Relaxed structures from a DFT study of Mg on Al's site at the I1 stacking fault on (0001) in AlN (P63mc)

They can include metastable forms and reference structures, such as a clean host or a free molecule. Learned potentials proposed many of the starting structures, and made any amorphous part.

A guest at one site (Al131MgN132, charge -1), relaxed in r2SCAN:
264
Lattice="9.3213 -5.3817 0 0 10.7633 0 -1.5536 0.8969 27.4203" pbc="T T T"
N 4.661 -2.691 1.877
N 7.768 -2.691 1.878
N 0.001 0 1.876
N 3.108 0 1.875
N 6.214 0 1.877
N 1.554 2.69 1.876
N 4.661 2.69 1.876
N 7.768 2.691 1.878
N 0 5.381 1.878
N 3.108 5.381 1.878
N 6.215 5.381 1.878
N 1.554 8.072 1.876
Al 7.769 -4.485 2.467
Al 3.108 -1.794 2.466
Al 6.214 -1.794 2.466
Al 1.554 0.897 2.466
Al 4.661 0.897 2.466
Al 7.768 0.897 2.467
Al 0.001 3.587 2.467
Al 3.108 3.587 2.466
Al 6.214 3.587 2.467
Al 1.554 6.279 2.467
Al 4.661 6.279 2.467
Al 0.001 8.97 2.466
N 7.768 -4.485 4.365
N 3.108 -1.794 4.364
N 6.215 -1.794 4.365
N 1.554 0.897 4.364
N 4.661 0.897 4.364
N 7.768 0.897 4.365
N 0.001 3.587 4.365
N 3.108 3.587 4.364
N 6.214 3.587 4.365
N 1.554 6.279 4.365
N 4.661 6.279 4.365
N 0.001 8.969 4.364
Al 4.661 -2.691 4.958
Al 7.768 -2.691 4.958
Al 0.001 0 4.958
Al 3.108 0 4.958
Al 6.214 0 4.958
Al 1.554 2.69 4.958
Al 4.661 2.69 4.958
Al 7.768 2.691 4.958
Al 0 5.381 4.958
Al 3.108 5.381 4.958
Al 6.215 5.382 4.958
Al 1.554 8.073 4.958
N 4.661 -2.691 6.854
N 7.769 -2.691 6.854
N 0.001 0 6.854
N 3.108 0 6.854
N 6.214 0 6.854
N 1.554 2.691 6.854
N 4.661 2.69 6.854
N 7.768 2.691 6.854
N 0 5.381 6.854
N 3.108 5.381 6.854
N 6.215 5.382 6.854
N 1.554 8.073 6.854
Al 7.769 -4.485 7.452
Al 3.108 -1.794 7.452
Al 6.215 -1.794 7.451
Al 1.554 0.897 7.452
Al 4.661 0.897 7.452
Al 7.768 0.897 7.451
Al 0.001 3.587 7.452
Al 3.107 3.587 7.452
Al 6.214 3.587 7.451
Al 1.554 6.279 7.451
Al 4.661 6.278 7.451
Al 0 8.97 7.452
N 7.768 -4.485 9.346
N 3.108 -1.794 9.346
N 6.215 -1.794 9.343
N 1.554 0.897 9.344
N 4.661 0.896 9.346
N 7.768 0.897 9.344
N 0.001 3.588 9.346
N 3.107 3.588 9.346
N 6.214 3.587 9.343
N 1.554 6.279 9.343
N 4.661 6.278 9.344
N 0 8.97 9.346
Al 4.662 -2.691 9.946
Al 7.768 -2.691 9.947
Al 0.002 0 9.949
Al 3.106 0 9.949
Al 6.215 -0.001 9.946
Al 1.554 2.689 9.949
Al 4.661 2.691 9.947
Al 7.767 2.69 9.946
Al 0.001 5.382 9.946
Al 3.107 5.382 9.946
Al 6.214 5.381 9.946
Al 1.554 8.072 9.947
N 4.664 -2.692 11.836
N 7.768 -2.691 11.837
N 0.002 0.001 11.84
N 3.106 0.001 11.84
N 6.217 -0.002 11.836
N 1.554 2.689 11.84
N 4.661 2.69 11.837
N 7.765 2.69 11.836
N 0.001 5.384 11.836
N 3.107 5.384 11.836
N 6.213 5.379 11.836
N 1.554 8.072 11.837
Al 3.11 -1.795 12.441
Al 6.216 -1.795 12.445
Al 4.663 0.895 12.441
Al 7.768 0.897 12.442
Al 0.001 3.59 12.441
Al 3.107 3.59 12.441
Al 6.213 3.587 12.445
Al 1.554 6.28 12.445
Al 4.661 6.278 12.442
Al 7.767 6.277 12.441
Al -0.002 8.969 12.441
Al 1.554 0.897 12.459
N 3.116 -1.799 14.335
N 6.217 -1.795 14.348
N 4.67 0.892 14.335
N 7.768 0.897 14.343
N 0 3.597 14.335
N 3.108 3.597 14.335
N 6.213 3.586 14.348
N 1.554 6.281 14.348
N 4.661 6.278 14.343
N 7.76 6.274 14.335
N -0.008 8.964 14.335
N 1.554 0.897 14.362
Al 4.659 -0.896 14.959
Al 7.769 -0.896 14.962
Al -0.013 1.802 14.97
Al 3.121 1.802 14.97
Al 6.215 1.792 14.962
Al 1.554 4.482 14.959
Al 4.66 4.486 14.962
Al 7.77 4.486 14.959
Al -0.001 7.176 14.962
Al 3.109 7.176 14.962
Al 6.214 7.174 14.962
Al 1.554 9.85 14.97
N -0.112 1.859 16.816
N 3.22 1.859 16.816
N 1.554 9.736 16.816
N 4.659 -0.896 16.855
N 7.754 -0.88 16.856
N 6.237 1.797 16.856
N 1.554 4.482 16.855
N 4.676 4.502 16.856
N 7.77 4.485 16.855
N -0.007 7.154 16.856
N 3.115 7.154 16.856
N 6.192 7.179 16.856
Al 7.761 -4.47 17.441
Al 6.211 -1.792 17.444
Mg 1.554 0.897 17.436
Al 4.668 0.911 17.441
Al -0.016 3.586 17.441
Al 3.123 3.586 17.441
Al 6.218 3.59 17.444
Al 1.554 6.274 17.444
Al 0.01 8.956 17.441
Al 3.098 8.956 17.441
Al 7.768 0.897 17.452
Al 4.661 6.278 17.452
N 6.214 -1.794 19.35
N 6.215 3.588 19.35
N 1.554 6.277 19.35
N 4.666 0.898 19.352
N 7.768 0.897 19.355
N -0.003 3.591 19.352
N 3.111 3.591 19.352
N 4.661 6.278 19.355
N 7.763 6.279 19.352
N -0.001 8.964 19.352
N 3.109 8.964 19.352
N 1.554 0.897 19.487
Al 6.215 -3.588 19.935
Al 1.554 -0.892 19.944
Al 4.657 -0.895 19.93
Al 7.768 -0.898 19.935
Al 0.005 1.791 19.944
Al 3.102 1.791 19.944
Al 6.214 1.794 19.935
Al 1.554 4.48 19.93
Al 4.661 4.484 19.935
Al 7.772 4.487 19.93
Al 0.001 7.176 19.935
Al 3.107 7.176 19.935
N 6.211 -3.587 21.841
N 4.66 -0.897 21.84
N 7.765 -0.895 21.841
N 6.218 1.795 21.841
N 1.554 4.484 21.84
N 4.664 4.487 21.841
N 7.769 4.485 21.84
N 0 7.172 21.841
N 3.108 7.172 21.841
N -0.016 1.803 21.859
N 3.124 1.803 21.859
N 1.554 9.847 21.859
Al 7.765 -4.484 22.425
Al 6.213 -1.793 22.421
Al 1.554 0.897 22.39
Al 4.665 0.898 22.425
Al 7.768 0.897 22.421
Al -0.002 3.59 22.425
Al 3.11 3.59 22.425
Al 6.216 3.588 22.421
Al 1.554 6.277 22.421
Al 4.661 6.278 22.421
Al -0.001 8.966 22.425
Al 3.108 8.966 22.425
N 3.111 -1.796 24.33
N 6.215 -1.795 24.327
N 1.554 0.897 24.314
N 4.665 0.895 24.33
N 7.768 0.897 24.327
N 0 3.592 24.33
N 3.108 3.592 24.33
N 6.214 3.587 24.327
N 1.554 6.279 24.327
N 4.661 6.278 24.327
N 7.764 6.276 24.33
N -0.003 8.967 24.33
Al 6.214 -3.588 24.91
Al 1.554 -0.895 24.9
Al 4.662 -0.898 24.911
Al 7.768 -0.897 24.91
Al 0.003 1.792 24.9
Al 3.105 1.792 24.9
Al 6.215 1.794 24.91
Al 1.554 4.486 24.911
Al 4.661 4.485 24.91
Al 7.767 4.484 24.91
Al 0 7.175 24.91
Al 3.108 7.175 24.91
N 6.214 -3.587 26.813
N 1.554 -0.897 26.807
N 4.662 -0.897 26.813
N 7.767 -0.897 26.813
N 0.001 1.794 26.807
N 3.107 1.794 26.807
N 6.215 1.794 26.813
N 1.554 4.485 26.813
N 4.662 4.485 26.813
N 7.768 4.484 26.813
N 0.001 7.175 26.813
N 3.107 7.175 26.813
Al 3.107 -1.794 27.395
Al 6.214 -1.794 27.398
Al -1.552 0.897 27.395
Al 1.554 0.897 27.393
Al 4.66 0.897 27.395
Al 0 3.586 27.395
Al 3.108 3.586 27.395
Al 6.215 3.588 27.399
Al -1.553 6.278 27.398
Al 1.554 6.278 27.399
Al 4.661 6.278 27.398
Al 0.001 8.97 27.395

A guest at one site (Al131MgN132, charge -1), relaxed in r2SCAN:
264
Lattice="9.3213 -5.3817 0 0 10.7633 0 -1.5536 0.8969 27.4203" pbc="T T T"
N 4.664 -2.693 1.893
N 7.768 -2.691 1.892
N 3.124 -0.009 1.911
N 6.218 -0.001 1.893
N 1.554 2.71 1.911
N 4.66 2.691 1.892
N 7.765 2.689 1.893
N 0 5.385 1.893
N 3.108 5.385 1.893
N 6.211 5.38 1.893
N 1.554 8.073 1.892
N -0.016 10.754 1.911
Al 1.554 0.897 2.442
Al 3.11 -1.796 2.477
Al 6.216 -1.794 2.473
Al 4.664 0.896 2.477
Al 7.768 0.897 2.474
Al -0.001 3.592 2.477
Al 3.108 3.592 2.477
Al 6.213 3.587 2.473
Al 1.554 6.28 2.473
Al 4.661 6.279 2.474
Al 7.764 6.278 2.477
Al -0.003 8.967 2.477
N 7.764 -4.483 4.382
N 6.214 -1.793 4.379
N 1.554 0.897 4.366
N 4.664 0.899 4.382
N 7.768 0.897 4.379
N -0.003 3.59 4.382
N 3.111 3.59 4.382
N 6.215 3.588 4.379
N 1.554 6.278 4.379
N 4.661 6.279 4.379
N 0 8.965 4.382
N 3.107 8.965 4.382
Al 4.661 -2.691 4.962
Al 7.767 -2.69 4.962
Al 0.002 0.001 4.952
Al 3.105 0.001 4.952
Al 6.215 0 4.962
Al 1.554 2.688 4.952
Al 4.662 2.692 4.962
Al 7.768 2.691 4.962
Al 0 5.382 4.962
Al 3.107 5.382 4.962
Al 6.214 5.382 4.962
Al 1.554 8.071 4.962
N 4.661 -2.691 6.865
N 7.767 -2.69 6.865
N 0 0 6.859
N 3.107 0 6.859
N 6.215 0 6.865
N 1.554 2.691 6.859
N 4.661 2.691 6.865
N 7.767 2.691 6.865
N 0 5.383 6.865
N 3.107 5.383 6.865
N 6.214 5.381 6.865
N 1.554 8.072 6.865
Al 7.769 -4.485 7.447
Al 3.107 -1.793 7.447
Al 1.554 0.897 7.445
Al 4.66 0.897 7.447
Al 0.001 3.587 7.447
Al 3.106 3.587 7.447
Al 0 8.971 7.447
Al 6.214 -1.794 7.45
Al 7.768 0.897 7.45
Al 6.214 3.588 7.45
Al 1.554 6.279 7.45
Al 4.661 6.279 7.45
N 7.768 -4.485 9.348
N 3.107 -1.793 9.348
N 1.554 0.897 9.347
N 4.66 0.897 9.348
N 0 3.588 9.348
N 3.107 3.588 9.348
N 0 8.97 9.348
N 6.214 -1.794 9.35
N 7.768 0.897 9.35
N 6.214 3.588 9.35
N 1.554 6.279 9.35
N 4.661 6.279 9.35
Al 4.66 -2.69 9.939
Al 7.768 -2.691 9.938
Al 0 0 9.938
Al 3.107 0 9.937
Al 6.214 0 9.939
Al 1.554 2.691 9.938
Al 4.66 2.691 9.938
Al 7.768 2.691 9.939
Al 0 5.381 9.939
Al 3.107 5.381 9.939
Al 6.215 5.382 9.939
Al 1.554 8.073 9.938
N 4.661 -2.69 11.837
N 7.768 -2.691 11.836
N 0 0 11.836
N 3.107 0 11.836
N 6.214 0 11.837
N 1.554 2.691 11.836
N 4.661 2.691 11.836
N 7.768 2.691 11.837
N 0 5.382 11.837
N 3.107 5.382 11.837
N 6.215 5.382 11.837
N 1.554 8.073 11.836
Al 7.768 -4.484 12.43
Al 3.107 -1.793 12.43
Al 6.214 -1.794 12.43
Al 1.554 0.897 12.43
Al 4.66 0.897 12.43
Al 7.768 0.897 12.43
Al 0 3.588 12.43
Al 3.107 3.588 12.43
Al 6.214 3.588 12.43
Al 1.554 6.279 12.43
Al 4.661 6.279 12.43
Al 0 8.97 12.43
N 7.768 -4.484 14.338
N 3.107 -1.794 14.338
N 6.215 -1.794 14.338
N 1.553 0.897 14.338
N 4.66 0.897 14.338
N 7.768 0.897 14.338
N 0 3.588 14.338
N 3.107 3.588 14.338
N 6.214 3.588 14.337
N 1.554 6.279 14.337
N 4.661 6.279 14.338
N 0 8.97 14.338
Al 6.215 -3.588 14.948
Al 1.554 -0.896 14.948
Al 4.661 -0.897 14.947
Al 7.768 -0.897 14.948
Al 0 1.794 14.948
Al 3.107 1.794 14.948
Al 6.214 1.794 14.947
Al 1.553 4.485 14.948
Al 4.661 4.485 14.947
Al 7.768 4.485 14.948
Al 0 7.176 14.947
Al 3.107 7.176 14.947
N 6.215 -3.588 16.84
N 1.554 -0.896 16.84
N 4.661 -0.897 16.838
N 7.768 -0.897 16.84
N 0 1.794 16.84
N 3.107 1.794 16.84
N 6.214 1.794 16.839
N 1.553 4.485 16.84
N 4.661 4.485 16.838
N 7.768 4.485 16.84
N 0 7.176 16.838
N 3.107 7.176 16.839
Al 7.769 -4.484 17.444
Al 3.108 -1.794 17.441
Al 6.214 -1.793 17.44
Al 1.552 0.898 17.444
Al 4.661 0.897 17.441
Al 7.768 0.898 17.441
Al 0 3.587 17.444
Al 3.108 3.588 17.44
Al 6.214 3.588 17.441
Al 1.553 6.279 17.441
Al 4.66 6.278 17.441
Al 0 8.969 17.44
N 7.769 -4.484 19.335
N 3.109 -1.794 19.331
N 6.212 -1.793 19.329
N 1.552 0.898 19.335
N 4.662 0.896 19.331
N 7.768 0.899 19.33
N 0 3.587 19.335
N 3.109 3.589 19.329
N 6.213 3.588 19.33
N 1.553 6.28 19.33
N 4.66 6.278 19.33
N 0 8.968 19.329
Al 6.213 -3.586 19.935
Al 4.661 -0.897 19.939
Al 7.766 -0.896 19.935
Al 3.109 1.795 19.935
Al 6.214 1.794 19.937
Al 1.556 4.486 19.935
Al 4.661 4.485 19.939
Al 7.768 4.483 19.935
Al 0 7.176 19.939
Al 3.107 7.176 19.937
Al 1.553 9.865 19.935
Al 0 1.794 19.954
N 6.205 -3.583 21.818
N 4.659 -0.896 21.831
N 7.759 -0.891 21.818
N 0 1.794 21.846
N 3.116 1.799 21.818
N 6.214 1.794 21.826
N 1.562 4.49 21.818
N 4.663 4.486 21.831
N 7.768 4.475 21.818
N 0 7.174 21.831
N 3.107 7.176 21.826
N 1.554 9.857 21.818
Al 6.216 -1.795 22.432
Al 1.568 0.889 22.443
Al 4.661 0.899 22.434
Al 7.766 0.897 22.434
Al 0 3.604 22.443
Al 3.105 3.587 22.432
Al 6.215 3.587 22.434
Al 1.555 6.279 22.434
Al 4.66 6.28 22.434
Al 7.754 6.271 22.443
Al 0 8.972 22.432
Al 3.106 8.968 22.434
N 6.216 -1.795 24.328
N 1.666 0.832 24.289
N 4.683 0.893 24.329
N 7.76 0.918 24.329
N 3.106 3.587 24.328
N 6.2 3.571 24.329
N 0 3.718 24.289
N 7.655 6.214 24.289
N 1.561 6.3 24.329
N 4.638 6.275 24.329
N 0 8.972 24.328
N 3.122 8.952 24.329
Al 1.57 -0.895 24.914
Al 4.664 -0.899 24.917
Al 7.777 -0.884 24.914
Mg 0 1.794 24.909
Al 3.114 1.78 24.914
Al 6.214 1.794 24.925
Al 1.544 4.498 24.914
Al 4.657 4.483 24.917
Al 7.752 4.486 24.914
Al 0 7.18 24.917
Al 3.107 7.176 24.925
Al 6.207 7.161 24.914
N 4.662 -0.897 26.823
N 7.766 -0.892 26.825
N 3.112 1.793 26.825
N 6.214 1.794 26.828
N 1.555 4.49 26.825
N 4.66 4.484 26.823
N 7.764 4.481 26.825
N 0 7.177 26.823
N 3.107 7.176 26.828
N 6.209 7.175 26.825
N 1.557 9.863 26.825
N 0 1.794 26.959
Al 3.107 -1.793 27.407
Al 6.218 -1.796 27.403
Al -1.548 0.9 27.417
Al 1.549 0.9 27.417
Al 4.66 0.897 27.407
Al 0 3.582 27.417
Al 3.103 3.586 27.403
Al 6.214 3.589 27.407
Al -1.553 6.279 27.407
Al 1.553 6.279 27.407
Al 4.661 6.278 27.407
Al 0 8.974 27.403

A guest at one site (Al131MgN132, charge -1), relaxed in r2SCAN:
264
Lattice="9.3213 -5.3817 0 0 10.7633 0 -1.5536 0.8969 27.4203" pbc="T T T"
N 4.66 -2.69 1.893
N 7.765 -2.687 1.895
N 3.113 0.001 1.895
N 6.215 0 1.898
N 1.558 2.695 1.895
N 4.662 2.692 1.893
N 7.767 2.686 1.895
N 0.001 5.381 1.893
N 3.108 5.382 1.898
N 6.21 5.383 1.895
N 1.556 8.068 1.895
N 0.001 0 2.03
Al 7.773 -4.487 2.487
Al 3.104 -1.791 2.473
Al 6.215 -1.794 2.478
Al 1.549 0.894 2.487
Al 4.661 0.898 2.478
Al 7.769 0.897 2.478
Al 0.001 3.583 2.473
Al 3.108 3.587 2.478
Al 6.219 3.59 2.473
Al 1.553 6.279 2.478
Al 4.662 6.279 2.478
Al 0.001 8.975 2.487
N 7.752 -4.475 4.401
N 3.107 -1.793 4.383
N 6.212 -1.792 4.384
N 1.57 0.907 4.401
N 4.665 0.899 4.384
N 7.768 0.893 4.384
N 0.001 3.587 4.383
N 3.111 3.59 4.384
N 6.215 3.588 4.383
N 1.554 6.275 4.384
N 4.658 6.28 4.384
N 0.001 8.951 4.401
Al 0.001 0 4.933
Al 4.66 -2.69 4.964
Al 7.766 -2.688 4.968
Al 3.111 0.001 4.968
Al 6.215 0 4.964
Al 1.557 2.694 4.968
Al 4.663 2.692 4.964
Al 7.767 2.687 4.968
Al 0.001 5.38 4.964
Al 3.108 5.382 4.964
Al 6.211 5.383 4.968
Al 1.555 8.069 4.968
N 4.662 -2.691 6.869
N 7.768 -2.687 6.872
N 0.001 0 6.856
N 3.111 -0.002 6.872
N 6.215 0 6.869
N 1.554 2.695 6.872
N 4.66 2.69 6.869
N 7.765 2.689 6.872
N 0.001 5.383 6.869
N 3.108 5.382 6.869
N 6.211 5.38 6.872
N 1.558 8.07 6.872
Al 7.77 -4.486 7.442
Al 1.552 0.896 7.442
Al 0 8.972 7.442
Al 3.109 -1.795 7.453
Al 6.214 -1.793 7.453
Al 4.662 0.897 7.453
Al 7.768 0.896 7.453
Al 0.001 3.589 7.453
Al 3.108 3.588 7.453
Al 6.214 3.587 7.453
Al 1.554 6.278 7.453
Al 4.661 6.279 7.453
N 7.769 -4.485 9.349
N 1.554 0.897 9.349
N 0 8.97 9.349
N 3.108 -1.794 9.355
N 6.214 -1.794 9.355
N 4.662 0.897 9.355
N 7.768 0.896 9.355
N 0 3.588 9.355
N 3.108 3.588 9.355
N 6.214 3.587 9.355
N 1.554 6.278 9.355
N 4.66 6.279 9.355
Al 4.661 -2.691 9.941
Al 7.768 -2.692 9.937
Al 0 0 9.935
Al 3.107 0.001 9.937
Al 6.215 0 9.94
Al 1.554 2.69 9.937
Al 4.661 2.691 9.941
Al 7.769 2.691 9.937
Al 0 5.381 9.941
Al 3.108 5.382 9.94
Al 6.216 5.382 9.937
Al 1.553 8.073 9.937
N 4.661 -2.691 11.841
N 7.768 -2.691 11.839
N 0 0 11.837
N 3.107 0 11.839
N 6.215 0 11.841
N 1.554 2.691 11.839
N 4.661 2.691 11.841
N 7.769 2.691 11.839
N 0 5.382 11.841
N 3.108 5.382 11.841
N 6.215 5.382 11.839
N 1.554 8.073 11.839
Al 7.769 -4.485 12.428
Al 3.107 -1.794 12.429
Al 6.215 -1.794 12.429
Al 1.554 0.897 12.428
Al 4.661 0.897 12.429
Al 7.768 0.897 12.43
Al 0 3.587 12.429
Al 3.107 3.588 12.43
Al 6.215 3.588 12.429
Al 1.554 6.279 12.429
Al 4.662 6.279 12.429
Al 0 8.97 12.428
N 7.768 -4.485 14.339
N 3.107 -1.794 14.34
N 6.215 -1.794 14.34
N 1.554 0.897 14.339
N 4.661 0.897 14.34
N 7.768 0.897 14.34
N 0 3.588 14.34
N 3.107 3.588 14.34
N 6.215 3.588 14.34
N 1.554 6.279 14.34
N 4.661 6.278 14.34
N 0 8.97 14.339
Al 6.215 -3.588 14.946
Al 1.554 -0.897 14.946
Al 4.661 -0.897 14.946
Al 7.768 -0.897 14.946
Al 0 1.794 14.945
Al 3.107 1.794 14.946
Al 6.214 1.794 14.946
Al 1.554 4.485 14.945
Al 4.661 4.485 14.946
Al 7.768 4.485 14.945
Al 0.001 7.176 14.946
Al 3.108 7.176 14.945
N 6.215 -3.588 16.84
N 1.554 -0.897 16.841
N 4.661 -0.897 16.84
N 7.768 -0.897 16.841
N 0 1.794 16.84
N 3.107 1.794 16.84
N 6.215 1.794 16.84
N 1.554 4.485 16.84
N 4.661 4.485 16.841
N 7.768 4.485 16.84
N 0.001 7.176 16.84
N 3.108 7.175 16.84
Al 7.768 -4.485 17.438
Al 3.108 -1.794 17.437
Al 6.215 -1.794 17.438
Al 1.554 0.897 17.438
Al 4.661 0.897 17.437
Al 7.768 0.897 17.437
Al 0.001 3.587 17.438
Al 3.107 3.588 17.437
Al 6.215 3.588 17.438
Al 1.554 6.279 17.437
Al 4.662 6.279 17.438
Al 0 8.97 17.438
N 7.768 -4.485 19.331
N 3.108 -1.794 19.329
N 6.215 -1.794 19.331
N 1.554 0.897 19.331
N 4.661 0.897 19.33
N 7.768 0.897 19.329
N 0.001 3.587 19.331
N 3.107 3.588 19.329
N 6.215 3.588 19.331
N 1.554 6.279 19.33
N 4.662 6.279 19.331
N 0 8.97 19.331
Al 6.216 -3.588 19.935
Al 1.555 -0.897 19.931
Al 4.661 -0.897 19.932
Al 7.768 -0.896 19.931
Al -0.001 1.793 19.935
Al 3.108 1.795 19.932
Al 6.215 1.793 19.932
Al 1.555 4.485 19.932
Al 4.661 4.484 19.931
Al 7.768 4.486 19.935
Al 0 7.175 19.932
Al 3.107 7.176 19.932
N 6.216 -3.588 21.826
N 1.556 -0.898 21.82
N 4.66 -0.896 21.821
N 7.768 -0.895 21.82
N -0.001 1.793 21.826
N 3.109 1.795 21.822
N 6.215 1.792 21.822
N 1.556 4.485 21.822
N 4.659 4.484 21.82
N 7.768 4.486 21.826
N 0 7.174 21.822
N 3.107 7.177 21.822
Al 7.768 -4.485 22.445
Al 3.108 -1.794 22.43
Al 6.215 -1.792 22.426
Al 1.556 0.896 22.426
Al 4.661 0.897 22.428
Al 7.768 0.897 22.43
Al 0 3.59 22.426
Al 3.108 3.588 22.43
Al 6.213 3.587 22.426
Al 1.554 6.279 22.428
Al 4.66 6.277 22.426
Al 0.003 8.969 22.426
N 7.768 -4.485 24.337
N 3.11 -1.795 24.321
N 6.215 -1.784 24.309
N 1.563 0.892 24.309
N 4.661 0.897 24.317
N 7.768 0.899 24.321
N 0.001 3.598 24.309
N 3.106 3.587 24.321
N 6.206 3.583 24.309
N 1.554 6.279 24.317
N 4.652 6.274 24.309
N 0.009 8.964 24.309
Al 6.201 -3.58 24.934
Al 1.552 -0.896 24.923
Al 4.662 -0.896 24.925
Al 7.768 -0.899 24.923
Al 0.015 1.802 24.934
Al 3.108 1.792 24.925
Al 6.213 1.794 24.925
Al 1.553 4.486 24.925
Al 4.663 4.486 24.923
Al 7.768 4.469 24.933
Al 0.002 7.176 24.925
Al 3.107 7.174 24.925
N 6.102 -3.523 26.78
N 1.553 -0.896 26.819
N 4.647 -0.879 26.819
N 7.768 -0.899 26.819
N 3.13 1.798 26.819
N 6.207 1.773 26.819
N 0.113 1.859 26.78
N 7.768 4.355 26.779
N 1.569 4.502 26.819
N 4.663 4.486 26.819
N 0.008 7.155 26.819
N 3.085 7.18 26.819
Al 3.104 -1.792 27.408
Al 6.199 -1.795 27.404
Mg -1.553 0.897 27.399
Al 1.561 0.912 27.404
Al 4.661 0.897 27.416
Al 0.017 3.587 27.404
Al 3.111 3.59 27.408
Al 6.224 3.575 27.404
Al -1.553 6.275 27.408
Al 1.554 6.279 27.416
Al 4.655 6.293 27.404
Al -0.009 8.957 27.404
